Relaxed structures from a DFT study of these cases:
- an O vacancy with 2 N in place of 2 O beside it near the interface of amorphous Al2O3 on amorphous InGaZnO4
- an O vacancy near the interface of amorphous Al2O3 on amorphous InGaZnO4

They can include metastable forms and reference structures, such as a clean host or a free molecule. Learned potentials proposed many of the starting structures, and made any amorphous part.

A periodic cell (Al52Ga20In20N2O155Zn20, charge +3, net moment 1 μB), relaxed in r2SCAN:
269
Lattice="11 0 0 0 11 0 0 0 25.6374" pbc="T T T"
Ga 8.339 3.826 0.039
In 2.268 3.306 0.076
O 9.76 5.077 0.054
O 0.929 10.174 0.061
In 3.113 6.464 0.278
Ga 5.154 4.74 0.528
O 7.043 8.726 0.6
Zn 3.379 0.545 0.695
O 1.464 7.671 0.926
Zn 5.669 10.093 0.91
O 5.704 2.977 1.047
In 0.08 6.135 1.236
In 9.007 8.873 1.265
O 0.032 1.102 1.537
Zn 10.642 3.027 1.547
O 3.67 9.849 1.538
O 3.007 2.194 1.659
O 8.728 3.209 1.714
Zn 1.782 9.489 1.734
O 0.753 4.433 2.263
N 7.233 5.706 2.297
N 6.141 5.319 2.404
O 5.862 0.121 2.515
Ga 5.983 1.95 2.523
O 9.799 7.364 2.59
O 8.88 10.326 2.69
Ga 10.464 0.236 3.03
O 4.85 7.7 3.221
O 0.615 9.704 3.327
Ga 2.979 2.034 3.484
O 1.323 6.734 3.485
Zn 8.909 2.852 3.608
Zn 8.782 6.019 3.579
In 4.416 9.851 3.622
O 7.268 1.953 3.813
O 4.756 2.632 3.81
Ga 1.413 4.863 3.949
Ga 0.048 7.98 3.918
Zn 3.186 7.092 4.014
O 2.965 0.325 4.091
Zn 5.096 4.661 4.094
O 10.159 1.426 4.398
O 1.764 3.003 4.396
O 3.307 5.165 4.438
In 7.615 10.938 4.42
O 9.482 4.47 4.458
In 6.134 7.579 4.861
O 6.077 9.626 4.92
O 3.028 8.751 5.049
Zn 1.696 10.171 5.005
O 7.988 6.825 5.195
Ga 5.791 2.386 5.519
O 6.358 4.175 5.462
Zn 0.135 2.841 5.577
O 10.735 7.979 5.669
O 0.935 4.92 5.819
O 8.973 10.108 5.782
O 6.854 1.06 6.15
In 8.402 4.794 6.194
In 2.808 3.988 6.314
O 4.977 6.724 6.322
O 4.164 2.276 6.494
O 0.968 10.677 6.718
Zn 0.366 6.47 6.769
In 8.869 8.22 6.779
In 9.923 0.521 6.963
O 9.658 2.678 7.011
In 3.78 8.255 6.989
Zn 2.762 0.892 7.071
O 1.458 2.496 7.126
O 4.156 10.344 7.326
O 9.511 6.188 7.47
Zn 5.635 5.389 7.58
O 1.782 7.621 7.63
In 6.386 10.756 7.691
O 7.035 8.712 7.765
O 7.359 4.423 7.935
Ga 0.889 9.244 7.913
O 3.965 4.437 7.979
O 8.396 0.356 8.434
Ga 4.368 2.69 8.544
O 10.172 8.889 8.474
In 7.995 2.505 8.577
O 5.994 1.833 8.661
In 0.234 3.096 8.748
O 3.291 1.157 9.066
Zn 8.551 5.499 9.132
O 4.169 8.287 9.092
O 10.881 1.017 9.169
Ga 3.865 10.187 9.248
O 5.911 6.088 9.42
O 1.947 9.745 9.377
O 9.445 3.791 9.647
Zn 2.261 7.565 9.644
In 6.294 8.148 9.668
O 5.677 10.359 9.834
Zn 1.571 0.568 9.954
O 1.652 3.897 10.006
Ga 9.992 7.919 10.093
O 8.317 7.091 10.229
In 9.361 0.199 10.404
O 4.502 3.395 10.391
O 0.483 6.925 10.387
Ga 4.696 5.245 10.484
Zn 5.993 1.289 10.565
O 7.905 1.715 10.668
O 3.183 6.356 10.83
Ga 2.84 2.99 11.176
O 9.751 9.359 11.257
O 2.102 1.374 11.582
In 1.197 5.326 11.619
In 9.134 3.019 11.718
O 3.405 9.34 11.8
Zn 7.488 6.366 11.989
Ga 4.217 7.491 12.011
O 5.908 8.441 11.986
O 5.401 5.905 12.134
O 10.089 1.002 12.333
O 5.168 1.201 12.27
O 10.959 3.659 12.291
O 8.095 4.642 12.445
Zn 5.01 10.302 12.383
O 2.79 4.154 12.574
Ga 0.854 1.244 12.896
Ga 9.796 8.945 13.06
O 8.311 7.776 13.249
Ga 2.268 9.128 13.265
O 0.529 8.285 13.383
Zn 4.315 4.808 13.468
O 3.195 7.375 13.508
O 0.578 5.609 13.644
Ga 5.964 1.996 13.679
O 7.837 2.188 13.734
Ga 6.691 8.449 13.79
O 1.473 10.759 13.811
O 5.874 3.793 14.034
Al 0.021 3.999 14.081
Al 7.716 4.09 14.077
O 6.263 10.205 14.066
O 0.652 2.317 14.352
O 9.502 10.029 14.517
Al 0.641 7.004 14.62
In 9.343 1.138 14.801
O 9.389 3.845 14.864
O 7.424 5.597 15.063
O 3.062 9.268 15.089
O 5.708 7.619 15.226
O 4.089 5.701 15.316
Al 3.598 7.531 15.302
O 5.338 1.457 15.381
O 10.191 7.288 15.566
Al 1.862 10.468 15.552
O 3.021 3.377 15.739
Al 6.205 10.945 15.668
Al 5.78 5.716 15.829
O 1.942 6.789 15.751
O 0.649 4.249 15.987
Al 2.424 5.043 16.026
Al 8.647 6.519 16.004
Al 9.79 9.028 15.982
Al 1.342 2.505 16.054
O 7.851 0.329 16.223
O 2.179 0.991 16.28
O 8.158 8.276 16.313
Al 4.563 2.773 16.367
O 0.415 9.715 16.351
O 10.486 1.908 16.562
Al 9.777 3.618 16.678
O 5.691 4.127 16.787
O 5.529 9.779 16.792
Al 6.483 8.226 16.9
O 8.049 2.872 17.201
O 8.933 5.208 17.198
O 3.942 7.688 17.235
O 6.63 6.391 17.386
Al 7.255 4.387 17.593
Al 7.889 1.22 17.748
O 2.689 10.198 17.732
O 2.501 5.209 17.799
Al 4.141 9.338 17.77
O 4.219 1.948 17.887
O 1.514 2.61 18.04
Al 2.576 1.063 18.111
Al 0.953 9.618 18.062
Al 2.705 6.886 18.254
O 10.303 3.57 18.521
O 1.365 7.975 18.541
O 6.451 0.621 18.612
Al 10.852 1.839 18.614
Al 1.179 4.323 18.649
O 10.186 9.131 18.583
O 6.737 8.519 18.682
O 0.82 0.254 18.83
O 9.279 0.896 18.779
O 0.151 5.77 18.944
Al 7.226 6.834 19.114
Al 9.477 5.093 19.21
O 7.485 4.695 19.338
O 8.948 6.855 19.325
Al 10.698 7.475 19.267
Al 5.02 1.535 19.418
O 4.56 9.367 19.559
Al 6.371 10.037 19.648
Al 9.481 10.368 19.625
O 3.528 6.742 19.832
O 3.282 0.894 19.885
O 1.974 4.274 20.318
O 5.986 6.398 20.314
O 7.96 10.185 20.414
O 0.463 2.002 20.482
O 5.838 2.816 20.462
Al 4.889 7.799 20.597
Al 0.973 0.273 20.7
Al 6.135 4.637 20.685
O 5.518 0.312 20.82
O 2.021 9.771 20.832
Al 3.719 10.433 20.887
O 9.764 4.811 21.009
Al 3.013 5.537 20.997
O 0.071 7.508 21.001
O 10.414 10.488 21.074
Al 1.334 3.104 21.492
O 6.221 8.716 21.492
Al 6.551 1.559 21.679
O 4.452 4.725 21.744
Al 1.62 8.203 21.713
Al 0.163 5.819 21.827
O 3.689 8.278 21.886
O 8.214 2.172 21.966
Al 7.613 9.617 22.029
Al 8.738 3.895 22.067
O 1.927 6.396 22.061
O 7.151 4.751 22.218
O 2.781 2.518 22.433
O 1.034 0.472 22.555
O 0.627 4.149 22.677
O 3.817 10.884 22.739
Al 4.25 3.361 22.845
Al 10.588 10.306 22.831
O 7.029 0.095 22.917
O 9.056 9.165 22.948
O 5.528 2.129 23.097
Al 2.51 0.947 23.219
O 0.66 8.85 23.226
O 10.362 6.163 23.375
Al 4.203 8.123 23.511
Al 6.767 5.731 23.616
Al 5.375 10.959 23.598
Al 8.718 1.733 23.684
O 9.267 3.549 23.738
Al 9.543 7.641 23.756
O 5.36 6.8 24.02
O 7.832 7.11 23.973
O 9.988 0.549 24.126
O 5.415 9.268 24.188
Al 10.835 4.492 24.275
O 2.828 8.033 24.544
O 4.267 3.578 24.661
Al 6.557 8.047 24.721
O 2.225 1.239 24.912
Al 1.085 8.586 24.948
O 7.574 2.143 24.961
Al 5.8 2.314 24.989
O 6.755 4.77 25.102
O 5.16 0.648 25.24
O 1.481 5.186 25.239
O 0.254 2.804 25.251
Al 0.367 0.894 25.391
O 10.179 8.099 25.369

A periodic cell (Al52Ga20In20N2O155Zn20, charge +4), relaxed in HSE06:
269
Lattice="11 0 0 0 11 0 0 0 25.6374" pbc="T T T"
O 9.75 5.028 0.021
O 0.884 10.162 0.023
In 3.082 6.476 0.23
Ga 5.064 4.707 0.293
O 7.065 8.714 0.547
Zn 3.429 0.573 0.697
Zn 5.694 10.096 0.803
O 1.452 7.658 0.888
O 5.709 3.052 0.998
In 0.026 6.136 1.181
In 8.996 8.838 1.273
O 0.041 1.13 1.487
Zn 10.613 3.054 1.504
O 3.679 9.831 1.487
O 3.012 2.243 1.614
O 8.678 3.187 1.671
Zn 1.803 9.519 1.655
N 7.332 5.94 2.127
O 5.779 0.2 2.344
O 0.594 4.502 2.337
Ga 5.995 1.988 2.478
O 9.877 7.376 2.575
N 6.485 5.503 2.653
O 8.926 10.294 2.696
Ga 10.47 0.279 2.971
O 4.95 7.728 3.244
O 0.699 9.796 3.309
Ga 3.003 2.077 3.441
O 1.468 6.775 3.433
In 4.496 9.893 3.534
Zn 8.831 2.938 3.574
O 7.241 1.916 3.813
O 4.778 2.666 3.775
Ga 0.24 8.068 3.784
Ga 1.449 4.898 3.93
O 3.05 0.362 4.019
Zn 3.292 7.116 4.01
Zn 9.368 6.308 4.178
O 10.082 1.453 4.321
Zn 5.065 4.623 4.288
O 1.774 3.018 4.367
O 3.318 5.183 4.436
In 7.802 10.985 4.506
O 9.461 4.432 4.598
O 6.185 9.72 4.791
In 6.148 7.7 4.94
O 3.087 8.796 5.021
Zn 1.814 10.27 4.992
O 7.885 6.782 5.341
O 10.491 7.613 5.356
Ga 5.804 2.299 5.499
Zn 0.049 2.884 5.533
O 6.387 4.082 5.492
O 0.96 4.935 5.789
O 9.093 10.074 5.877
O 6.91 1.041 6.194
In 2.766 3.922 6.298
In 8.307 4.754 6.269
O 4.97 6.754 6.322
O 4.169 2.239 6.459
O 0.997 10.642 6.71
Zn 0.354 6.456 6.771
In 8.854 8.188 6.841
In 3.745 8.268 6.976
In 9.963 0.495 7.107
Zn 2.768 0.903 7.095
O 1.406 2.478 7.099
O 9.648 2.617 7.07
O 4.174 10.341 7.319
O 9.513 6.174 7.49
O 1.74 7.654 7.575
Zn 5.578 5.438 7.653
In 6.407 10.767 7.74
O 7.02 8.72 7.78
O 3.945 4.399 7.919
O 7.319 4.426 8.018
Ga 0.913 9.274 7.967
O 8.397 0.341 8.518
O 10.194 8.865 8.467
In 7.991 2.499 8.623
Ga 4.383 2.695 8.55
O 5.997 1.824 8.685
In 0.231 3.068 8.76
O 3.292 1.162 9.062
O 4.141 8.289 9.062
O 10.898 0.978 9.194
Zn 8.582 5.486 9.168
Ga 3.875 10.19 9.222
O 1.969 9.751 9.408
O 5.862 6.116 9.472
O 9.453 3.764 9.659
Zn 2.268 7.567 9.658
In 6.261 8.155 9.687
O 5.666 10.345 9.831
Zn 1.596 0.565 10.005
O 1.623 3.89 10.011
Ga 9.993 7.926 10.117
O 8.322 7.095 10.235
O 4.482 3.414 10.374
O 0.489 6.936 10.4
In 9.369 0.221 10.478
Zn 6.008 1.268 10.595
Ga 4.688 5.25 10.566
O 7.914 1.726 10.71
O 3.186 6.381 10.859
Ga 2.825 3.004 11.17
O 9.759 9.365 11.282
O 2.101 1.395 11.614
In 1.204 5.343 11.643
In 9.135 3.04 11.748
O 3.388 9.335 11.86
Zn 7.486 6.37 12.013
O 5.89 8.443 12
Ga 4.204 7.499 12.062
O 5.391 5.915 12.187
O 5.188 1.2 12.295
O 10.924 3.744 12.302
O 10.114 1.041 12.35
O 2.815 4.186 12.537
O 8.059 4.631 12.457
Zn 4.968 10.311 12.455
Ga 0.872 1.238 12.947
Ga 9.788 8.932 13.088
O 8.291 7.787 13.257
Ga 2.248 9.115 13.313
O 0.513 8.273 13.421
Zn 4.304 4.802 13.514
O 3.178 7.368 13.551
Ga 5.966 1.998 13.712
O 0.663 5.605 13.696
O 7.839 2.188 13.775
Ga 6.675 8.449 13.808
O 1.459 10.748 13.853
O 5.871 3.789 14.062
Al 0.026 4.02 14.093
Al 7.711 4.091 14.099
O 6.242 10.199 14.095
O 0.723 2.383 14.339
O 9.488 10.025 14.537
Al 0.645 7.001 14.666
In 9.292 1.116 14.851
O 9.396 3.877 14.866
O 7.413 5.591 15.086
O 3.053 9.261 15.116
O 5.703 7.612 15.24
O 4.078 5.699 15.345
Al 3.59 7.525 15.333
O 5.323 1.454 15.4
O 10.171 7.275 15.576
Al 1.856 10.456 15.595
Al 6.179 10.941 15.692
O 3.016 3.382 15.759
Al 5.771 5.707 15.849
O 1.936 6.795 15.814
O 0.638 4.25 16.041
Al 8.628 6.512 16.03
Al 9.778 9.012 15.994
Al 1.34 2.511 16.056
Al 2.414 5.041 16.052
O 7.821 0.319 16.247
O 2.165 0.993 16.289
O 8.148 8.268 16.333
Al 4.551 2.771 16.387
O 0.4 9.694 16.364
O 10.472 1.902 16.52
Al 9.782 3.616 16.674
O 5.682 4.119 16.807
O 5.517 9.77 16.809
Al 6.468 8.216 16.911
O 8.046 2.861 17.197
O 8.925 5.195 17.214
O 3.942 7.682 17.247
O 6.63 6.382 17.392
Al 7.254 4.373 17.59
O 2.665 10.186 17.715
Al 7.871 1.218 17.763
O 2.501 5.195 17.821
Al 4.122 9.334 17.77
O 4.198 1.934 17.896
O 1.494 2.593 18.049
Al 2.557 1.052 18.112
Al 0.935 9.6 18.071
Al 2.689 6.88 18.244
O 10.294 3.554 18.519
O 6.437 0.617 18.631
Al 10.848 1.831 18.627
Al 1.156 4.315 18.631
O 1.355 7.966 18.562
O 10.175 9.113 18.584
O 6.712 8.498 18.694
O 0.803 0.236 18.834
O 9.277 0.89 18.765
O 0.134 5.761 18.928
Al 7.218 6.82 19.116
Al 9.467 5.083 19.199
O 7.468 4.678 19.336
O 8.935 6.839 19.328
Al 10.682 7.459 19.266
Al 4.995 1.507 19.418
O 4.542 9.363 19.551
Al 9.483 10.365 19.61
Al 6.357 10.014 19.661
O 3.527 6.738 19.818
O 3.268 0.86 19.883
O 1.944 4.272 20.311
O 5.985 6.392 20.324
O 7.959 10.191 20.392
O 0.455 1.98 20.486
O 5.806 2.802 20.454
Al 4.886 7.793 20.571
Al 0.962 0.253 20.698
Al 6.12 4.627 20.661
O 5.506 0.296 20.832
O 1.996 9.747 20.832
Al 3.695 10.393 20.882
O 9.763 4.794 20.998
Al 3 5.531 20.968
O 0.05 7.481 21
O 10.4 10.479 21.067
Al 1.323 3.093 21.475
O 6.22 8.74 21.456
Al 6.56 1.55 21.626
O 4.437 4.706 21.702
Al 1.597 8.179 21.693
Al 0.162 5.795 21.811
O 8.207 2.167 21.913
O 3.695 8.282 21.862
Al 8.723 3.881 22.035
O 1.924 6.388 22.042
Al 7.623 9.622 22.002
O 7.135 4.731 22.194
O 2.766 2.486 22.41
O 1.022 0.436 22.558
Al 4.258 3.31 22.747
O 0.631 4.133 22.67
O 3.801 10.857 22.724
Al 10.572 10.292 22.819
O 7.072 0.111 22.9
O 9.047 9.163 22.936
O 5.524 2.084 23.053
Al 2.5 0.918 23.203
O 0.614 8.807 23.214
O 10.367 6.138 23.366
Al 4.211 8.156 23.485
Al 5.383 10.987 23.524
Al 8.671 1.685 23.626
Al 6.776 5.752 23.559
O 9.239 3.517 23.704
Al 9.572 7.639 23.717
O 7.849 7.112 23.909
O 5.373 6.823 23.984
O 9.964 0.542 24.096
O 5.443 9.292 24.146
Al 10.796 4.457 24.236
O 2.833 8.044 24.519
O 4.264 3.551 24.574
Al 6.59 8.063 24.654
O 2.218 1.212 24.896
O 7.552 2.132 24.919
Al 5.794 2.295 24.949
Al 1.062 8.576 24.926
O 6.753 4.804 25.058
O 5.142 0.656 25.176
O 0.242 2.799 25.207
Al 0.345 0.887 25.346
O 1.506 5.157 25.276
O 10.16 8.066 25.364
In 2.247 3.257 25.629
Ga 8.316 3.794 25.621

A periodic cell (Al52Ga20In20N2O155Zn20, charge +3, net moment 1 μB), relaxed in HSE06:
269
Lattice="11 0 0 0 11 0 0 0 25.6374" pbc="T T T"
In 2.283 3.272 0.02
Ga 8.335 3.821 0.017
O 9.77 5.061 0.041
O 0.931 10.163 0.029
In 3.104 6.445 0.212
Ga 5.157 4.742 0.499
O 7.043 8.725 0.562
Zn 3.387 0.545 0.693
O 1.456 7.639 0.882
Zn 5.662 10.087 0.864
O 5.692 2.981 1.027
In 0.078 6.117 1.222
In 8.986 8.858 1.259
O 0.019 1.086 1.492
Zn 10.646 3.017 1.519
O 3.651 9.836 1.524
O 2.983 2.201 1.642
O 8.725 3.196 1.683
Zn 1.771 9.464 1.702
O 0.681 4.45 2.306
N 7.189 5.745 2.297
O 5.797 0.146 2.438
N 6.114 5.329 2.386
Ga 5.966 1.949 2.508
O 9.807 7.359 2.568
O 8.882 10.294 2.7
Ga 10.456 0.234 2.987
O 4.851 7.724 3.241
O 0.616 9.707 3.31
Ga 2.974 2.035 3.468
O 1.338 6.746 3.483
Zn 8.87 2.871 3.584
Zn 8.772 6.047 3.576
In 4.43 9.874 3.592
O 7.24 1.929 3.812
O 4.748 2.633 3.797
Ga 0.053 7.984 3.893
Ga 1.406 4.872 3.959
Zn 3.193 7.103 4.033
O 2.969 0.327 4.072
Zn 5.072 4.652 4.091
O 10.141 1.453 4.314
O 1.771 3.003 4.396
O 9.401 4.482 4.474
O 3.294 5.173 4.462
In 7.689 10.973 4.481
O 6.121 9.674 4.846
In 6.13 7.64 4.863
Zn 1.704 10.17 4.99
O 3.054 8.769 5.062
O 7.97 6.872 5.187
Ga 5.795 2.38 5.511
O 6.336 4.173 5.454
Zn 0.123 2.778 5.571
O 10.721 7.977 5.639
O 0.923 4.906 5.817
O 9.008 10.143 5.856
O 6.866 1.077 6.183
In 8.329 4.875 6.17
In 2.79 3.96 6.303
O 5.017 6.773 6.338
O 4.175 2.269 6.491
Zn 0.361 6.473 6.738
O 0.997 10.66 6.732
In 8.883 8.236 6.785
In 3.785 8.266 6.992
In 9.963 0.465 7.117
Zn 2.787 0.889 7.076
O 1.464 2.483 7.13
O 9.705 2.584 7.065
O 4.197 10.344 7.325
O 9.493 6.217 7.447
Zn 5.611 5.401 7.6
O 1.796 7.614 7.627
In 6.418 10.779 7.727
O 7.065 8.742 7.785
O 3.955 4.423 7.947
O 7.37 4.432 7.923
Ga 0.923 9.231 7.921
O 8.396 0.359 8.523
Ga 4.38 2.696 8.541
O 10.203 8.898 8.477
In 8.012 2.517 8.574
O 6.014 1.859 8.685
In 0.241 3.068 8.751
O 3.309 1.156 9.068
Zn 8.578 5.511 9.113
O 4.188 8.298 9.084
O 10.896 0.996 9.234
Ga 3.895 10.195 9.227
O 5.903 6.093 9.439
O 1.984 9.739 9.376
O 9.454 3.792 9.633
Zn 2.272 7.575 9.652
In 6.293 8.148 9.658
O 5.686 10.366 9.842
Zn 1.607 0.545 9.986
O 1.621 3.903 10.011
Ga 9.997 7.949 10.107
O 8.331 7.101 10.227
O 4.479 3.415 10.377
O 0.485 6.954 10.416
In 9.366 0.238 10.492
Ga 4.695 5.256 10.517
Zn 6.019 1.301 10.582
O 7.929 1.752 10.703
O 3.194 6.383 10.842
Ga 2.821 3.009 11.166
O 9.755 9.379 11.288
O 2.089 1.398 11.6
In 1.205 5.352 11.632
In 9.14 3.076 11.717
O 3.4 9.341 11.852
Zn 7.487 6.376 11.991
Ga 4.215 7.502 12.04
O 5.904 8.441 11.997
O 5.395 5.915 12.152
O 5.199 1.207 12.288
O 10.928 3.745 12.294
O 10.097 1.047 12.412
Zn 5.005 10.311 12.409
O 2.807 4.188 12.54
O 8.061 4.643 12.459
Ga 0.879 1.244 12.947
Ga 9.795 8.928 13.087
O 8.3 7.781 13.256
Ga 2.267 9.121 13.309
O 0.527 8.281 13.421
Zn 4.309 4.818 13.487
O 3.2 7.372 13.54
Ga 5.957 2.01 13.709
O 0.657 5.613 13.686
O 7.825 2.2 13.782
Ga 6.682 8.448 13.802
O 1.473 10.755 13.853
O 5.867 3.803 14.062
Al 0.036 4.023 14.085
Al 7.716 4.091 14.095
O 6.256 10.2 14.086
O 0.766 2.404 14.329
O 9.494 10.015 14.538
Al 0.653 7.005 14.661
In 9.299 1.113 14.811
O 9.406 3.877 14.859
O 7.423 5.588 15.087
O 3.061 9.26 15.115
O 5.714 7.61 15.237
O 4.087 5.699 15.34
Al 3.602 7.524 15.326
O 5.326 1.454 15.399
O 10.182 7.275 15.578
Al 1.866 10.457 15.595
Al 6.191 10.941 15.683
O 3.027 3.383 15.769
Al 5.779 5.699 15.843
O 1.947 6.795 15.801
O 0.648 4.256 16.04
Al 8.638 6.51 16.029
Al 9.787 9.012 15.996
Al 1.349 2.514 16.053
Al 2.423 5.043 16.05
O 7.832 0.324 16.234
O 2.174 0.995 16.291
O 8.158 8.264 16.336
Al 4.56 2.769 16.391
O 0.409 9.695 16.365
O 10.479 1.903 16.497
Al 9.788 3.612 16.667
O 5.692 4.116 16.807
O 5.527 9.769 16.8
Al 6.477 8.213 16.909
O 8.054 2.861 17.2
O 8.934 5.193 17.211
O 3.95 7.684 17.246
O 6.634 6.378 17.39
Al 7.262 4.374 17.594
O 2.676 10.187 17.713
Al 7.882 1.214 17.755
O 2.506 5.201 17.819
Al 4.136 9.337 17.767
O 4.21 1.934 17.902
O 1.501 2.595 18.047
Al 2.568 1.055 18.116
Al 0.947 9.601 18.072
Al 2.701 6.883 18.248
O 10.301 3.553 18.517
O 6.45 0.61 18.624
Al 10.86 1.835 18.634
Al 1.165 4.318 18.633
O 1.363 7.965 18.558
O 10.186 9.116 18.587
O 6.717 8.495 18.691
O 0.816 0.239 18.835
O 9.292 0.89 18.757
O 0.139 5.76 18.931
Al 7.223 6.814 19.117
Al 9.472 5.082 19.203
O 7.477 4.686 19.339
O 8.942 6.841 19.323
Al 10.69 7.46 19.267
Al 5.015 1.508 19.423
O 4.546 9.366 19.547
Al 9.494 10.369 19.613
Al 6.367 10.008 19.672
O 3.536 6.735 19.821
O 3.273 0.865 19.886
O 1.955 4.274 20.311
O 5.99 6.388 20.327
O 7.972 10.202 20.395
O 0.467 1.987 20.484
O 5.832 2.803 20.457
Al 4.894 7.793 20.569
Al 0.978 0.258 20.701
Al 6.13 4.624 20.682
O 5.513 0.303 20.825
O 2.01 9.749 20.831
Al 3.709 10.4 20.887
O 9.761 4.801 21.004
Al 3.01 5.53 20.977
O 0.059 7.486 20.998
O 10.415 10.483 21.067
O 6.234 8.75 21.421
Al 1.331 3.101 21.482
Al 6.56 1.553 21.655
O 4.443 4.703 21.72
Al 1.602 8.187 21.701
Al 0.163 5.804 21.821
O 8.212 2.177 21.95
O 3.71 8.283 21.862
O 1.93 6.394 22.042
Al 7.625 9.629 22.004
Al 8.734 3.895 22.064
O 7.142 4.74 22.216
O 2.772 2.504 22.421
O 1.032 0.449 22.553
O 0.627 4.144 22.668
O 3.809 10.867 22.726
Al 4.254 3.333 22.809
Al 10.581 10.298 22.822
O 7.052 0.103 22.899
O 9.052 9.164 22.931
O 5.517 2.09 23.072
Al 2.51 0.931 23.203
O 0.633 8.823 23.212
O 10.369 6.155 23.371
Al 4.209 8.143 23.489
Al 6.769 5.737 23.602
Al 5.38 10.985 23.555
Al 8.7 1.722 23.663
O 9.263 3.538 23.729
Al 9.558 7.644 23.735
O 7.84 7.113 23.933
O 5.37 6.818 23.994
O 9.978 0.547 24.103
O 5.438 9.282 24.137
Al 10.834 4.476 24.265
O 2.83 8.033 24.514
O 4.278 3.559 24.622
Al 6.573 8.06 24.676
O 2.228 1.223 24.893
O 7.555 2.151 24.932
Al 1.074 8.576 24.929
Al 5.785 2.306 24.974
O 6.761 4.792 25.095
O 5.149 0.643 25.206
O 0.266 2.793 25.227
O 1.492 5.149 25.242
Al 0.365 0.882 25.359
O 10.158 8.113 25.358
